Relaxed structures: Fm-3m Co2FeGa(111) on Fm-3m PtSn2(111)

4 cells of Co2FeGa(111) on 3 of PtSn2(111), with [1-10] along [1-21]; the film is strained by −1.1% and −1.1% in the plane and +1.2% along its normal. The learned potential PET-MAD placed the film on the substrate, for up to three pairs of terminations. DFT then relaxed up to 6 Å on each side of the interface, with the rest of the substrate held and the rest of the film rigid, and the same atoms of each slab alone.

The interface (32 Co, 16 Fe, 16 Ga, 12 Pt and 24 Sn atoms), relaxed in r2SCAN+rVV10:
100
Lattice="0 7.9057 0 -6.8465 -3.9528 0 0 0 40.32" pbc="T T F"
Sn -4.565 2.623 6.737
Sn -0.001 2.623 6.737
Sn -2.283 6.576 6.737
Pt -4.564 -0.009 7.84
Pt -2.282 3.944 7.84
Pt 0 7.897 7.84
Sn -6.845 1.31 8.619
Sn -2.28 1.31 8.619
Sn -4.563 5.263 8.619
Sn -4.565 -0.001 10.546
Sn -2.283 3.952 10.546
Sn -0.001 7.904 10.546
Pt -4.564 -2.635 11.463
Pt -2.282 1.318 11.463
Pt 0 5.27 11.463
Sn -2.282 -1.318 12.395
Sn -4.564 2.635 12.395
Sn 0 2.635 12.395
Sn -4.564 -2.635 14.258
Sn -2.282 1.318 14.258
Sn 0 5.27 14.258
Pt -4.61 2.638 15.025
Pt -2.296 6.514 15.114
Pt -6.841 -1.316 15.256
Sn -4.496 0.117 16.131
Sn -2.415 3.861 16.077
Sn -6.518 3.987 16.511
Sn -1.98 6.478 17.863
Sn -0.038 2.943 18.078
Pt -3.631 0.589 18.57
Sn -3.38 3.358 18.826
Pt -5.881 4.495 19.215
Sn -5.834 1.773 19.405
Pt -1.397 4.709 20.015
Sn -4.646 -1.273 20.187
Sn -1.513 0.718 20.173
Co -0.249 2.736 21.132
Co -3.803 0.883 21.237
Co -3.697 4.555 21.198
Co -0.28 6.688 21.3
Fe -5.969 -3.229 22.008
Fe -2.571 -1.253 21.986
Fe -6.003 0.748 22.036
Fe -2.526 2.72 22.018
Co -1.431 4.709 22.718
Co -4.84 -1.236 22.795
Co -1.419 0.733 22.8
Co -4.84 2.717 22.753
Ga -3.708 0.749 23.647
Ga -0.285 2.728 23.615
Ga -3.704 4.686 23.636
Ga -0.278 6.665 23.678
Co -5.988 -3.201 24.437
Co -2.572 -1.237 24.436
Co -2.554 2.726 24.445
Co -5.993 0.737 24.457
Fe -4.848 -1.232 25.278
Fe -1.424 0.745 25.276
Fe -4.845 2.724 25.269
Fe -1.427 4.701 25.273
Co -3.705 0.752 26.091
Co -0.283 2.727 26.082
Co -3.709 4.703 26.087
Co -0.283 6.68 26.098
Ga -5.989 -3.2 26.914
Ga -2.566 -1.224 26.914
Ga -5.989 0.753 26.914
Ga -2.566 2.729 26.914
Co -4.848 -1.224 27.74
Co -1.425 0.753 27.74
Co -4.848 2.729 27.74
Co -1.425 4.706 27.74
Fe -3.707 0.753 28.566
Fe -0.284 2.729 28.566
Fe -3.707 4.706 28.566
Fe -0.284 6.682 28.566
Co -5.989 -3.2 29.392
Co -2.566 -1.224 29.392
Co -5.989 0.753 29.392
Co -2.566 2.729 29.392
Ga -4.848 -1.224 30.218
Ga -1.425 0.753 30.218
Ga -4.848 2.729 30.218
Ga -1.425 4.706 30.218
Co -3.707 0.753 31.044
Co -0.284 2.729 31.044
Co -3.707 4.706 31.044
Co -0.284 6.682 31.044
Fe -5.989 -3.2 31.87
Fe -2.566 -1.224 31.87
Fe -5.989 0.753 31.87
Fe -2.566 2.729 31.87
Co -4.848 -1.224 32.696
Co -1.425 0.753 32.696
Co -4.848 2.729 32.696
Co -1.425 4.706 32.696
Ga -3.707 0.753 33.522
Ga -0.284 2.729 33.522
Ga -3.707 4.706 33.522
Ga -0.284 6.682 33.522

The strained slab of Fm-3m Co2FeGa(111) alone (32 Co, 16 Fe and 16 Ga atoms), relaxed in r2SCAN+rVV10:
64
Lattice="0 7.9057 0 -6.8465 -3.9528 0 0 0 25.6" pbc="T T F"
Co -3.824 0.755 6.68
Co -0.4 2.731 6.68
Co -3.824 4.707 6.68
Co -0.4 6.684 6.68
Fe -6.106 -3.198 7.536
Fe -2.682 -1.222 7.536
Fe -6.106 0.755 7.536
Fe -2.682 2.731 7.536
Co -4.964 -1.221 8.145
Co -1.541 0.756 8.145
Co -4.964 2.732 8.145
Co -1.541 4.709 8.145
Ga -3.823 0.756 9.103
Ga -0.4 2.732 9.103
Ga -3.823 4.709 9.103
Ga -0.4 6.685 9.103
Co -6.104 -3.195 9.928
Co -2.68 -1.218 9.928
Co -6.104 0.758 9.928
Co -2.68 2.735 9.928
Fe -4.962 -1.217 10.736
Fe -1.538 0.759 10.736
Fe -4.962 2.736 10.736
Fe -1.538 4.712 10.736
Co -3.82 0.761 11.553
Co -0.397 2.737 11.553
Co -3.82 4.714 11.553
Co -0.397 6.69 11.553
Ga -6.101 -3.19 12.387
Ga -2.677 -1.213 12.387
Ga -6.101 0.763 12.387
Ga -2.677 2.74 12.387
Co -4.96 -1.213 13.213
Co -1.536 0.763 13.213
Co -4.96 2.74 13.213
Co -1.536 4.716 13.213
Fe -3.819 0.763 14.039
Fe -0.395 2.74 14.039
Fe -3.819 4.716 14.039
Fe -0.395 6.693 14.039
Co -6.101 -3.19 14.865
Co -2.677 -1.213 14.865
Co -6.101 0.763 14.865
Co -2.677 2.74 14.865
Ga -4.96 -1.213 15.691
Ga -1.536 0.763 15.691
Ga -4.96 2.74 15.691
Ga -1.536 4.716 15.691
Co -3.819 0.763 16.517
Co -0.395 2.74 16.517
Co -3.819 4.716 16.517
Co -0.395 6.693 16.517
Fe -6.101 -3.19 17.343
Fe -2.677 -1.213 17.343
Fe -6.101 0.763 17.343
Fe -2.677 2.74 17.343
Co -4.96 -1.213 18.168
Co -1.536 0.763 18.168
Co -4.96 2.74 18.168
Co -1.536 4.716 18.168
Ga -3.819 0.763 18.994
Ga -0.395 2.74 18.994
Ga -3.819 4.716 18.994
Ga -0.395 6.693 18.994
